Relaxed structures from a DFT study of the reaction Al(CH3)2* → AlCH3* + CH3* (decomposition of an adsorbed fragment; the group's CH3 moves to a surface Si atom that is three or more bonds from its site, and its Al atom bonds to a surface Si atom that is two bonds from its site) at the two atoms of one dimer (Si-Al(CH3)2 and Si-CH3) on otherwise clean Si(001)-2×1

They can include metastable forms and reference structures, such as a clean host or a free molecule. Learned potentials proposed many of the starting structures, and made any amorphous part.

A slab (AlC3H41Si112), relaxed in r2SCAN+rVV10 with the first 64 atoms held:
157
Lattice="15.3748 0 0 0 15.3748 0 0 0 25" pbc="T T F"
H 1.922 0.789 6
H 5.766 0.789 6
H 9.609 0.789 6
H 13.453 0.789 6
H 1.922 3.055 6
H 5.766 3.055 6
H 9.609 3.055 6
H 13.453 3.055 6
H 1.922 4.633 6
H 5.766 4.633 6
H 9.609 4.633 6
H 13.453 4.633 6
H 1.922 6.899 6
H 5.766 6.899 6
H 9.609 6.899 6
H 13.453 6.899 6
H 1.922 8.476 6
H 5.766 8.476 6
H 9.609 8.476 6
H 13.453 8.476 6
H 1.922 10.742 6
H 5.766 10.742 6
H 9.609 10.742 6
H 13.453 10.742 6
H 1.922 12.32 6
H 5.766 12.32 6
H 9.609 12.32 6
H 13.453 12.32 6
H 1.922 14.586 6
H 5.766 14.586 6
H 9.609 14.586 6
H 13.453 14.586 6
Si 1.922 1.922 6.968
Si 5.766 1.922 6.968
Si 9.609 1.922 6.968
Si 13.453 1.922 6.968
Si 1.922 5.766 6.968
Si 5.766 5.766 6.968
Si 9.609 5.766 6.968
Si 13.453 5.766 6.968
Si 1.922 9.609 6.968
Si 5.766 9.609 6.968
Si 9.609 9.609 6.968
Si 13.453 9.609 6.968
Si 1.922 13.453 6.968
Si 5.766 13.453 6.968
Si 9.609 13.453 6.968
Si 13.453 13.453 6.968
Si 0 1.922 8.327
Si 3.844 1.922 8.327
Si 7.687 1.922 8.327
Si 11.531 1.922 8.327
Si 0 5.766 8.327
Si 3.844 5.766 8.327
Si 7.687 5.766 8.327
Si 11.531 5.766 8.327
Si 0 9.609 8.327
Si 3.844 9.609 8.327
Si 7.687 9.609 8.327
Si 11.531 9.609 8.327
Si 0 13.453 8.327
Si 3.844 13.453 8.327
Si 7.687 13.453 8.327
Si 11.531 13.453 8.327
Si 3.904 0.001 9.681
Si 7.665 0.005 9.692
Si 11.556 0.004 9.708
Si 3.872 3.838 9.679
Si 7.639 3.842 9.681
Si 11.57 3.837 9.665
Si 15.334 3.841 9.669
Si 3.891 7.691 9.667
Si 7.657 7.687 9.671
Si 11.585 7.695 9.68
Si 15.352 7.691 9.683
Si 3.879 11.53 9.697
Si 7.654 11.533 9.705
Si 11.548 11.526 9.692
Si 15.317 11.531 9.68
Si 15.348 15.372 9.691
Si 1.907 3.842 10.936
Si 9.614 3.831 10.921
Si 1.946 7.693 10.937
Si 9.621 7.737 10.926
Si 1.896 11.533 10.938
Si 1.948 15.37 10.941
Si 9.603 0.005 11.008
Si 9.607 11.53 10.993
Si 5.747 3.824 11.137
Si 13.45 3.835 11.107
Si 5.769 7.705 11.109
Si 13.474 7.708 11.136
Si 13.435 11.525 11.135
Si 5.783 15.368 11.144
Si 13.46 15.352 11.147
Si 5.763 11.531 11.166
Si 9.659 5.78 12.163
Si 1.924 1.922 12.262
Si 9.543 1.967 12.325
Si 1.934 5.766 12.256
Si 1.911 9.612 12.267
Si 9.59 9.602 12.318
Si 1.92 13.451 12.273
Si 9.588 13.451 12.339
Si 13.49 1.92 12.517
Si 5.74 5.775 12.482
Si 13.503 5.756 12.493
Si 5.766 1.911 12.565
Si 5.777 9.591 12.561
Si 13.419 9.617 12.563
Si 13.438 13.433 12.564
Si 5.786 13.459 12.573
Si 7.829 5.778 13.583
Si 11.471 5.83 13.696
Si 3.733 1.809 13.802
Si 11.478 1.869 13.786
Si 0.118 2.029 13.801
Si 0.123 5.654 13.788
Si 3.746 5.878 13.794
Si 3.736 9.507 13.787
Si 7.789 9.591 13.845
Si 0.086 9.727 13.797
Si 11.384 9.65 13.812
Si 0.099 13.333 13.805
Si 7.801 13.463 13.844
Si 3.743 13.563 13.801
Si 7.763 1.868 13.874
Si 11.431 13.285 13.852
Si 2.859 3.846 14.525
Si 10.591 3.859 14.518
Si 0.976 7.699 14.516
Si 2.859 11.535 14.534
Si 0.981 15.363 14.535
Si 10.478 15.284 14.568
Si 8.307 3.899 15.022
Si 8.419 7.604 15.016
Si 10.826 7.676 15.004
Si 8.408 11.522 15.071
Si 3.197 7.697 15.239
Si 10.833 11.473 15.226
Si 8.261 15.355 15.219
Si 0.634 3.848 15.261
Si 0.634 11.526 15.265
Si 3.202 15.372 15.26
Al 7.426 5.806 16.342
C 11.552 7.594 16.741
H 12.643 7.6 16.697
H 6.531 11.507 16.709
C 7.62 11.517 16.785
H 5.159 4.81 16.941
H 11.231 6.689 17.26
H 11.232 8.462 17.322
H 7.918 12.408 17.341
C 5.772 5.619 17.352
H 5.177 6.534 17.363
H 7.935 10.637 17.351
H 6.006 5.349 18.386

A slab (AlC3H41Si112), relaxed in r2SCAN+rVV10 with the first 64 atoms held:
157
Lattice="15.3748 0 0 0 15.3748 0 0 0 25" pbc="T T F"
H 1.922 0.789 6
H 5.766 0.789 6
H 9.609 0.789 6
H 13.453 0.789 6
H 1.922 3.055 6
H 5.766 3.055 6
H 9.609 3.055 6
H 13.453 3.055 6
H 1.922 4.633 6
H 5.766 4.633 6
H 9.609 4.633 6
H 13.453 4.633 6
H 1.922 6.899 6
H 5.766 6.899 6
H 9.609 6.899 6
H 13.453 6.899 6
H 1.922 8.476 6
H 5.766 8.476 6
H 9.609 8.476 6
H 13.453 8.476 6
H 1.922 10.742 6
H 5.766 10.742 6
H 9.609 10.742 6
H 13.453 10.742 6
H 1.922 12.32 6
H 5.766 12.32 6
H 9.609 12.32 6
H 13.453 12.32 6
H 1.922 14.586 6
H 5.766 14.586 6
H 9.609 14.586 6
H 13.453 14.586 6
Si 1.922 1.922 6.968
Si 5.766 1.922 6.968
Si 9.609 1.922 6.968
Si 13.453 1.922 6.968
Si 1.922 5.766 6.968
Si 5.766 5.766 6.968
Si 9.609 5.766 6.968
Si 13.453 5.766 6.968
Si 1.922 9.609 6.968
Si 5.766 9.609 6.968
Si 9.609 9.609 6.968
Si 13.453 9.609 6.968
Si 1.922 13.453 6.968
Si 5.766 13.453 6.968
Si 9.609 13.453 6.968
Si 13.453 13.453 6.968
Si 0 1.922 8.327
Si 3.844 1.922 8.327
Si 7.687 1.922 8.327
Si 11.531 1.922 8.327
Si 0 5.766 8.327
Si 3.844 5.766 8.327
Si 7.687 5.766 8.327
Si 11.531 5.766 8.327
Si 0 9.609 8.327
Si 3.844 9.609 8.327
Si 7.687 9.609 8.327
Si 11.531 9.609 8.327
Si 0 13.453 8.327
Si 3.844 13.453 8.327
Si 7.687 13.453 8.327
Si 11.531 13.453 8.327
Si 3.901 0.002 9.682
Si 7.658 0.001 9.69
Si 11.552 0.003 9.707
Si 15.346 0 9.69
Si 3.875 3.838 9.684
Si 7.649 3.841 9.688
Si 11.573 3.837 9.667
Si 15.331 3.842 9.673
Si 3.891 7.691 9.667
Si 7.66 7.69 9.675
Si 11.583 7.696 9.681
Si 15.352 7.689 9.684
Si 3.876 11.53 9.694
Si 7.644 11.53 9.696
Si 11.547 11.525 9.686
Si 15.319 11.531 9.675
Si 1.945 0.001 10.941
Si 1.905 3.843 10.937
Si 9.625 3.824 10.931
Si 1.947 7.69 10.937
Si 9.623 7.713 10.935
Si 1.896 11.535 10.935
Si 9.593 0.009 11
Si 9.597 11.509 10.974
Si 5.779 0.006 11.145
Si 13.457 0 11.144
Si 5.753 3.827 11.141
Si 13.449 3.841 11.116
Si 5.768 7.698 11.108
Si 13.472 7.693 11.136
Si 13.434 11.526 11.126
Si 5.758 11.531 11.162
Si 9.681 5.767 12.182
Si 1.922 1.924 12.267
Si 9.556 1.95 12.324
Si 1.935 5.767 12.261
Si 1.91 9.614 12.262
Si 9.571 9.593 12.314
Si 9.568 13.432 12.291
Si 1.918 13.453 12.268
Si 13.464 1.932 12.538
Si 5.757 5.776 12.49
Si 13.48 5.757 12.519
Si 13.442 9.615 12.545
Si 13.46 13.443 12.537
Si 5.778 1.919 12.579
Si 5.764 9.588 12.554
Si 5.77 13.465 12.56
Si 7.849 5.769 13.586
Si 11.445 5.786 13.728
Si 3.737 1.815 13.803
Si 0.108 2.038 13.803
Si 11.437 1.973 13.79
Si 0.117 5.653 13.789
Si 3.754 5.879 13.793
Si 3.729 9.507 13.788
Si 7.769 9.556 13.847
Si 11.405 9.581 13.788
Si 0.094 9.726 13.797
Si 0.103 13.342 13.802
Si 11.432 13.399 13.782
Si 7.792 13.484 13.82
Si 3.736 13.568 13.802
Si 7.786 1.914 13.886
Si 0.978 0.002 14.535
Si 2.863 3.85 14.531
Si 0.977 7.692 14.519
Si 2.852 11.537 14.531
Si 10.48 0 14.562
Si 10.742 3.901 14.911
Si 10.717 11.501 14.942
Si 8.365 3.929 15.037
Si 8.406 7.586 15.042
Si 10.818 7.649 15.014
Si 8.313 11.524 15.044
Si 3.197 7.696 15.239
Si 8.272 15.367 15.201
Si 3.2 0.004 15.261
Si 0.638 3.852 15.264
Si 0.628 11.531 15.264
Al 7.384 5.763 16.351
H 12.643 7.652 16.702
C 11.552 7.621 16.751
H 6.559 11.521 16.791
C 7.651 11.532 16.807
H 5.068 4.885 16.941
H 11.258 6.71 17.276
H 11.21 8.482 17.329
H 7.977 12.429 17.336
C 5.722 5.656 17.361
H 5.169 6.596 17.392
H 7.995 10.653 17.356
H 5.946 5.356 18.389

A slab (AlC3H41Si112), relaxed in r2SCAN+rVV10 with the first 64 atoms held:
157
Lattice="15.3748 0 0 0 15.3748 0 0 0 25" pbc="T T F"
H 1.922 0.789 6
H 5.766 0.789 6
H 9.609 0.789 6
H 13.453 0.789 6
H 1.922 3.055 6
H 5.766 3.055 6
H 9.609 3.055 6
H 13.453 3.055 6
H 1.922 4.633 6
H 5.766 4.633 6
H 9.609 4.633 6
H 13.453 4.633 6
H 1.922 6.899 6
H 5.766 6.899 6
H 9.609 6.899 6
H 13.453 6.899 6
H 1.922 8.476 6
H 5.766 8.476 6
H 9.609 8.476 6
H 13.453 8.476 6
H 1.922 10.742 6
H 5.766 10.742 6
H 9.609 10.742 6
H 13.453 10.742 6
H 1.922 12.32 6
H 5.766 12.32 6
H 9.609 12.32 6
H 13.453 12.32 6
H 1.922 14.586 6
H 5.766 14.586 6
H 9.609 14.586 6
H 13.453 14.586 6
Si 1.922 1.922 6.968
Si 5.766 1.922 6.968
Si 9.609 1.922 6.968
Si 13.453 1.922 6.968
Si 1.922 5.766 6.968
Si 5.766 5.766 6.968
Si 9.609 5.766 6.968
Si 13.453 5.766 6.968
Si 1.922 9.609 6.968
Si 5.766 9.609 6.968
Si 9.609 9.609 6.968
Si 13.453 9.609 6.968
Si 1.922 13.453 6.968
Si 5.766 13.453 6.968
Si 9.609 13.453 6.968
Si 13.453 13.453 6.968
Si 0 1.922 8.327
Si 3.844 1.922 8.327
Si 7.687 1.922 8.327
Si 11.531 1.922 8.327
Si 0 5.766 8.327
Si 3.844 5.766 8.327
Si 7.687 5.766 8.327
Si 11.531 5.766 8.327
Si 0 9.609 8.327
Si 3.844 9.609 8.327
Si 7.687 9.609 8.327
Si 11.531 9.609 8.327
Si 0 13.453 8.327
Si 3.844 13.453 8.327
Si 7.687 13.453 8.327
Si 11.531 13.453 8.327
Si 3.907 0.001 9.686
Si 7.671 0 9.691
Si 11.576 0.005 9.697
Si 15.35 0 9.689
Si 3.862 3.84 9.68
Si 7.637 3.845 9.681
Si 11.565 3.835 9.671
Si 15.318 3.841 9.677
Si 3.902 7.692 9.675
Si 7.667 7.688 9.679
Si 11.596 7.693 9.674
Si 15.359 7.688 9.682
Si 3.868 11.529 9.693
Si 7.63 11.529 9.692
Si 11.533 11.527 9.694
Si 15.309 11.533 9.679
Si 1.949 0.002 10.941
Si 1.895 3.844 10.937
Si 9.604 3.827 10.923
Si 1.952 7.691 10.938
Si 9.639 7.696 10.923
Si 1.889 11.536 10.935
Si 9.62 0.013 10.977
Si 9.571 11.509 10.98
Si 13.47 0.005 11.149
Si 5.741 3.835 11.127
Si 13.437 3.835 11.131
Si 5.782 7.703 11.127
Si 13.481 7.688 11.131
Si 13.421 11.538 11.134
Si 5.795 0.001 11.15
Si 5.748 11.523 11.161
Si 9.695 5.761 12.188
Si 1.915 1.924 12.268
Si 9.605 1.945 12.301
Si 1.935 5.767 12.262
Si 1.911 9.615 12.262
Si 9.547 9.573 12.303
Si 9.6 13.449 12.288
Si 1.917 13.454 12.268
Si 5.762 5.769 12.498
Si 13.471 5.761 12.524
Si 13.45 9.614 12.531
Si 5.761 1.929 12.56
Si 13.433 1.925 12.559
Si 5.777 9.599 12.58
Si 5.765 13.454 12.563
Si 13.444 13.453 12.554
Si 7.861 5.764 13.589
Si 3.73 1.818 13.804
Si 11.393 1.89 13.806
Si 0.096 2.034 13.8
Si 7.774 2.021 13.847
Si 0.113 5.653 13.786
Si 11.443 5.759 13.753
Si 3.754 5.879 13.797
Si 3.727 9.512 13.791
Si 11.411 9.547 13.764
Si 0.094 9.728 13.798
Si 0.1 13.348 13.803
Si 7.789 13.351 13.827
Si 3.731 13.565 13.806
Si 11.42 13.559 13.822
Si 7.79 9.602 13.883
Si 0.982 0.005 14.536
Si 2.857 3.853 14.535
Si 0.974 7.691 14.517
Si 2.841 11.537 14.536
Si 10.504 11.544 14.548
Si 8.699 15.372 14.57
Si 10.867 3.854 15.006
Si 8.461 3.955 15.05
Si 8.386 7.592 15.039
Si 10.792 7.64 15.019
Si 10.918 0.029 15.225
Si 3.193 7.698 15.238
Si 8.297 11.505 15.237
Si 3.206 0.005 15.265
Si 0.63 3.849 15.262
Si 0.616 11.535 15.27
Al 7.385 5.749 16.344
C 11.588 3.819 16.749
H 12.678 3.898 16.708
H 12.623 7.708 16.707
C 11.532 7.73 16.752
H 5.123 4.755 16.968
H 11.334 2.875 17.234
H 11.225 8.657 17.24
C 5.71 5.605 17.328
H 5.095 6.504 17.269
H 11.204 4.634 17.363
H 11.196 6.895 17.368
H 5.932 5.416 18.383

A slab (AlC3H41Si112), relaxed in r2SCAN+rVV10 with the first 64 atoms held:
157
Lattice="15.3748 0 0 0 15.3748 0 0 0 25" pbc="T T F"
H 1.922 0.789 6
H 5.766 0.789 6
H 9.609 0.789 6
H 13.453 0.789 6
H 1.922 3.055 6
H 5.766 3.055 6
H 9.609 3.055 6
H 13.453 3.055 6
H 1.922 4.633 6
H 5.766 4.633 6
H 9.609 4.633 6
H 13.453 4.633 6
H 1.922 6.899 6
H 5.766 6.899 6
H 9.609 6.899 6
H 13.453 6.899 6
H 1.922 8.476 6
H 5.766 8.476 6
H 9.609 8.476 6
H 13.453 8.476 6
H 1.922 10.742 6
H 5.766 10.742 6
H 9.609 10.742 6
H 13.453 10.742 6
H 1.922 12.32 6
H 5.766 12.32 6
H 9.609 12.32 6
H 13.453 12.32 6
H 1.922 14.586 6
H 5.766 14.586 6
H 9.609 14.586 6
H 13.453 14.586 6
Si 1.922 1.922 6.968
Si 5.766 1.922 6.968
Si 9.609 1.922 6.968
Si 13.453 1.922 6.968
Si 1.922 5.766 6.968
Si 5.766 5.766 6.968
Si 9.609 5.766 6.968
Si 13.453 5.766 6.968
Si 1.922 9.609 6.968
Si 5.766 9.609 6.968
Si 9.609 9.609 6.968
Si 13.453 9.609 6.968
Si 1.922 13.453 6.968
Si 5.766 13.453 6.968
Si 9.609 13.453 6.968
Si 13.453 13.453 6.968
Si 0 1.922 8.327
Si 3.844 1.922 8.327
Si 7.687 1.922 8.327
Si 11.531 1.922 8.327
Si 0 5.766 8.327
Si 3.844 5.766 8.327
Si 7.687 5.766 8.327
Si 11.531 5.766 8.327
Si 0 9.609 8.327
Si 3.844 9.609 8.327
Si 7.687 9.609 8.327
Si 11.531 9.609 8.327
Si 0 13.453 8.327
Si 3.844 13.453 8.327
Si 7.687 13.453 8.327
Si 11.531 13.453 8.327
Si 3.905 0.002 9.681
Si 7.682 0.008 9.701
Si 11.571 0.005 9.707
Si 3.864 3.84 9.678
Si 7.635 3.843 9.678
Si 11.567 3.835 9.669
Si 15.327 3.839 9.672
Si 3.895 7.691 9.67
Si 7.658 7.687 9.671
Si 11.586 7.694 9.68
Si 15.355 7.691 9.68
Si 3.868 11.529 9.695
Si 7.64 11.528 9.693
Si 11.543 11.527 9.693
Si 15.31 11.532 9.681
Si 15.349 15.373 9.691
Si 1.901 3.843 10.938
Si 9.605 3.835 10.919
Si 1.948 7.693 10.937
Si 9.621 7.736 10.926
Si 1.889 11.534 10.94
Si 1.949 15.37 10.94
Si 9.628 0.007 11.017
Si 9.585 11.513 10.976
Si 5.741 3.836 11.128
Si 13.445 3.827 11.118
Si 5.775 7.706 11.114
Si 13.479 7.708 11.131
Si 13.429 11.53 11.141
Si 5.792 15.371 11.138
Si 5.753 11.521 11.154
Si 13.47 15.351 11.156
Si 9.662 5.782 12.16
Si 1.921 1.921 12.26
Si 9.588 1.976 12.335
Si 1.935 5.768 12.258
Si 1.914 9.612 12.268
Si 9.599 9.598 12.323
Si 9.647 13.429 12.308
Si 1.921 13.453 12.275
Si 5.745 1.921 12.549
Si 13.476 1.915 12.54
Si 5.746 5.776 12.492
Si 13.508 5.76 12.487
Si 5.769 13.454 12.55
Si 5.782 9.594 12.569
Si 13.422 9.615 12.557
Si 13.424 13.433 12.578
Si 7.84 5.78 13.589
Si 11.476 5.839 13.681
Si 3.726 1.812 13.804
Si 11.472 1.805 13.835
Si 0.119 2.023 13.802
Si 0.123 5.655 13.789
Si 3.748 5.882 13.797
Si 3.738 9.509 13.788
Si 0.087 9.726 13.794
Si 11.397 9.667 13.813
Si 0.095 13.337 13.804
Si 7.8 13.357 13.79
Si 11.404 13.353 13.849
Si 3.743 13.562 13.802
Si 7.74 1.995 13.855
Si 7.8 9.588 13.853
Si 10.67 3.848 14.524
Si 2.858 3.851 14.527
Si 0.976 7.7 14.516
Si 2.861 11.534 14.537
Si 0.988 15.359 14.537
Si 8.68 15.359 14.569
Si 8.435 7.605 15.018
Si 10.844 7.683 15
Si 8.384 3.941 15.054
Si 8.506 11.491 15.089
Si 10.901 15.304 15.135
Si 3.198 7.7 15.241
Si 10.913 11.496 15.233
Si 0.635 3.845 15.258
Si 0.635 11.528 15.259
Si 3.214 15.372 15.266
Al 7.428 5.823 16.349
C 11.565 7.588 16.739
H 12.657 7.589 16.696
H 6.59 11.58 16.693
C 7.677 11.55 16.784
H 5.196 4.752 16.949
C 5.766 5.601 17.337
H 5.133 6.489 17.303
H 11.24 6.683 17.255
H 11.25 8.456 17.322
H 8.007 12.432 17.337
H 7.951 10.666 17.364
H 5.992 5.383 18.386

A slab (AlC3H41Si112), relaxed in r2SCAN+rVV10 with the first 64 atoms held:
157
Lattice="15.3748 0 0 0 15.3748 0 0 0 25" pbc="T T F"
H 1.922 0.789 6
H 5.766 0.789 6
H 9.609 0.789 6
H 13.453 0.789 6
H 1.922 3.055 6
H 5.766 3.055 6
H 9.609 3.055 6
H 13.453 3.055 6
H 1.922 4.633 6
H 5.766 4.633 6
H 9.609 4.633 6
H 13.453 4.633 6
H 1.922 6.899 6
H 5.766 6.899 6
H 9.609 6.899 6
H 13.453 6.899 6
H 1.922 8.476 6
H 5.766 8.476 6
H 9.609 8.476 6
H 13.453 8.476 6
H 1.922 10.742 6
H 5.766 10.742 6
H 9.609 10.742 6
H 13.453 10.742 6
H 1.922 12.32 6
H 5.766 12.32 6
H 9.609 12.32 6
H 13.453 12.32 6
H 1.922 14.586 6
H 5.766 14.586 6
H 9.609 14.586 6
H 13.453 14.586 6
Si 1.922 1.922 6.968
Si 5.766 1.922 6.968
Si 9.609 1.922 6.968
Si 13.453 1.922 6.968
Si 1.922 5.766 6.968
Si 5.766 5.766 6.968
Si 9.609 5.766 6.968
Si 13.453 5.766 6.968
Si 1.922 9.609 6.968
Si 5.766 9.609 6.968
Si 9.609 9.609 6.968
Si 13.453 9.609 6.968
Si 1.922 13.453 6.968
Si 5.766 13.453 6.968
Si 9.609 13.453 6.968
Si 13.453 13.453 6.968
Si 0 1.922 8.327
Si 3.844 1.922 8.327
Si 7.687 1.922 8.327
Si 11.531 1.922 8.327
Si 0 5.766 8.327
Si 3.844 5.766 8.327
Si 7.687 5.766 8.327
Si 11.531 5.766 8.327
Si 0 9.609 8.327
Si 3.844 9.609 8.327
Si 7.687 9.609 8.327
Si 11.531 9.609 8.327
Si 0 13.453 8.327
Si 3.844 13.453 8.327
Si 7.687 13.453 8.327
Si 11.531 13.453 8.327
Si 3.903 0.003 9.682
Si 7.673 0.002 9.694
Si 11.565 0.003 9.706
Si 15.345 0 9.69
Si 3.865 3.84 9.682
Si 7.641 3.844 9.682
Si 11.565 3.835 9.672
Si 15.322 3.84 9.676
Si 3.895 7.691 9.67
Si 7.662 7.69 9.675
Si 11.584 7.696 9.681
Si 15.355 7.689 9.681
Si 3.87 11.529 9.692
Si 7.64 11.527 9.692
Si 11.544 11.526 9.69
Si 15.312 11.532 9.679
Si 1.947 0.001 10.938
Si 1.898 3.843 10.939
Si 9.608 3.827 10.928
Si 1.949 7.691 10.935
Si 9.623 7.712 10.933
Si 1.892 11.535 10.937
Si 9.612 0.004 11.005
Si 9.588 11.503 10.973
Si 5.79 0.008 11.138
Si 5.746 3.837 11.131
Si 13.441 3.832 11.127
Si 5.775 7.7 11.113
Si 13.478 7.693 11.13
Si 13.428 11.534 11.136
Si 13.466 -0.001 11.153
Si 5.754 11.522 11.152
Si 9.687 5.768 12.18
Si 1.92 1.922 12.267
Si 9.61 1.952 12.323
Si 1.937 5.769 12.261
Si 1.914 9.613 12.261
Si 9.581 9.588 12.315
Si 9.629 13.423 12.291
Si 1.919 13.455 12.267
Si 5.763 5.775 12.496
Si 13.483 5.76 12.512
Si 13.445 9.612 12.538
Si 5.757 13.461 12.54
Si 5.765 1.928 12.56
Si 13.447 1.925 12.559
Si 5.771 9.591 12.561
Si 13.444 13.448 12.558
Si 7.86 5.775 13.591
Si 11.454 5.782 13.722
Si 3.735 1.817 13.802
Si 11.42 1.882 13.821
Si 0.106 2.032 13.803
Si 0.117 5.654 13.788
Si 3.756 5.881 13.793
Si 3.732 9.507 13.788
Si 11.416 9.583 13.782
Si 0.096 9.724 13.794
Si 0.102 13.348 13.8
Si 7.784 13.391 13.782
Si 11.418 13.48 13.817
Si 3.736 13.569 13.802
Si 7.772 2.025 13.861
Si 7.784 9.56 13.853
Si 0.988 0.002 14.537
Si 2.863 3.853 14.529
Si 0.978 7.692 14.517
Si 2.854 11.536 14.529
Si 8.719 0.01 14.56
Si 10.829 3.875 14.905
Si 10.798 11.518 14.943
Si 8.423 7.591 15.044
Si 10.836 7.648 15.009
Si 8.453 3.963 15.059
Si 8.403 11.5 15.063
Si 3.199 7.697 15.239
Si 10.929 15.368 15.168
Si 3.214 0.005 15.266
Si 0.64 3.85 15.257
Si 0.631 11.533 15.255
Al 7.395 5.769 16.345
C 11.57 7.616 16.744
H 12.661 7.641 16.693
H 6.629 11.588 16.8
C 7.72 11.551 16.817
H 5.103 4.818 16.908
C 5.72 5.618 17.327
H 5.134 6.539 17.334
H 11.272 6.708 17.271
H 11.236 8.481 17.322
H 8.025 10.658 17.368
H 8.09 12.429 17.35
H 5.937 5.344 18.365

A slab (AlC3H41Si112), relaxed in r2SCAN+rVV10 with the first 64 atoms held:
157
Lattice="15.3748 0 0 0 15.3748 0 0 0 25" pbc="T T F"
H 1.922 0.789 6
H 5.766 0.789 6
H 9.609 0.789 6
H 13.453 0.789 6
H 1.922 3.055 6
H 5.766 3.055 6
H 9.609 3.055 6
H 13.453 3.055 6
H 1.922 4.633 6
H 5.766 4.633 6
H 9.609 4.633 6
H 13.453 4.633 6
H 1.922 6.899 6
H 5.766 6.899 6
H 9.609 6.899 6
H 13.453 6.899 6
H 1.922 8.476 6
H 5.766 8.476 6
H 9.609 8.476 6
H 13.453 8.476 6
H 1.922 10.742 6
H 5.766 10.742 6
H 9.609 10.742 6
H 13.453 10.742 6
H 1.922 12.32 6
H 5.766 12.32 6
H 9.609 12.32 6
H 13.453 12.32 6
H 1.922 14.586 6
H 5.766 14.586 6
H 9.609 14.586 6
H 13.453 14.586 6
Si 1.922 1.922 6.968
Si 5.766 1.922 6.968
Si 9.609 1.922 6.968
Si 13.453 1.922 6.968
Si 1.922 5.766 6.968
Si 5.766 5.766 6.968
Si 9.609 5.766 6.968
Si 13.453 5.766 6.968
Si 1.922 9.609 6.968
Si 5.766 9.609 6.968
Si 9.609 9.609 6.968
Si 13.453 9.609 6.968
Si 1.922 13.453 6.968
Si 5.766 13.453 6.968
Si 9.609 13.453 6.968
Si 13.453 13.453 6.968
Si 0 1.922 8.327
Si 3.844 1.922 8.327
Si 7.687 1.922 8.327
Si 11.531 1.922 8.327
Si 0 5.766 8.327
Si 3.844 5.766 8.327
Si 7.687 5.766 8.327
Si 11.531 5.766 8.327
Si 0 9.609 8.327
Si 3.844 9.609 8.327
Si 7.687 9.609 8.327
Si 11.531 9.609 8.327
Si 0 13.453 8.327
Si 3.844 13.453 8.327
Si 7.687 13.453 8.327
Si 11.531 13.453 8.327
Si 3.909 0.002 9.684
Si 15.353 0.002 9.687
Si 3.864 3.846 9.695
Si 7.63 3.846 9.695
Si 11.527 3.843 9.702
Si 15.303 3.844 9.682
Si 3.898 7.682 9.673
Si 7.66 7.685 9.676
Si 11.59 7.681 9.675
Si 15.358 7.684 9.68
Si 3.862 11.535 9.675
Si 7.632 11.533 9.676
Si 11.571 11.539 9.665
Si 15.326 11.536 9.671
Si 7.682 15.367 9.704
Si 11.578 15.37 9.701
Si 1.951 0.007 10.939
Si 1.883 3.843 10.937
Si 9.628 7.623 10.922
Si 1.95 7.681 10.937
Si 1.9 11.534 10.936
Si 9.607 11.533 10.908
Si 9.565 3.84 10.991
Si 9.637 15.361 11.008
Si 5.795 0.016 11.149
Si 13.475 0.022 11.148
Si 13.418 3.845 11.142
Si 5.777 7.666 11.123
Si 13.48 7.669 11.125
Si 5.737 11.545 11.124
Si 13.445 11.55 11.117
Si 5.744 3.856 11.159
Si 9.653 9.585 12.145
Si 1.912 1.925 12.273
Si 9.599 1.912 12.331
Si 1.911 5.763 12.269
Si 9.566 5.766 12.325
Si 1.932 9.609 12.256
Si 9.591 13.386 12.323
Si 1.92 13.455 12.259
Si 5.74 9.607 12.485
Si 13.505 9.616 12.483
Si 5.742 13.46 12.545
Si 13.472 13.464 12.538
Si 5.772 1.934 12.568
Si 13.42 1.936 12.572
Si 5.788 5.778 12.581
Si 13.42 5.765 12.556
Si 7.833 9.615 13.577
Si 11.463 9.561 13.662
Si 3.733 1.824 13.802
Si 0.087 2.037 13.804
Si 11.388 1.952 13.828
Si 0.083 5.652 13.796
Si 11.383 5.762 13.805
Si 3.735 5.87 13.792
Si 3.744 9.501 13.794
Si 0.12 9.721 13.786
Si 0.115 13.352 13.799
Si 7.746 13.414 13.83
Si 3.725 13.57 13.805
Si 11.472 13.61 13.839
Si 7.767 2.104 13.871
Si 7.798 5.732 13.88
Si 0.985 0.015 14.536
Si 2.847 3.85 14.543
Si 0.976 7.678 14.519
Si 2.853 11.531 14.525
Si 10.667 11.564 14.502
Si 8.651 0.077 14.564
Si 10.802 7.733 14.993
Si 8.399 7.772 14.997
Si 8.381 11.461 15.036
Si 10.747 3.866 15.079
Si 10.888 0.068 15.198
Si 3.198 7.684 15.241
Si 3.208 0.011 15.264
Si 0.619 3.848 15.263
Si 8.312 3.903 15.317
Si 0.629 11.531 15.257
Al 7.436 9.568 16.342
H 12.671 3.913 16.671
H 12.624 7.773 16.689
C 11.535 7.851 16.727
C 11.586 3.833 16.771
H 5.154 10.581 16.836
H 11.273 8.803 17.192
H 11.358 2.893 17.279
C 5.77 9.816 17.319
H 11.232 4.649 17.403
H 11.156 7.046 17.359
H 5.184 8.899 17.396
H 5.988 10.173 18.331
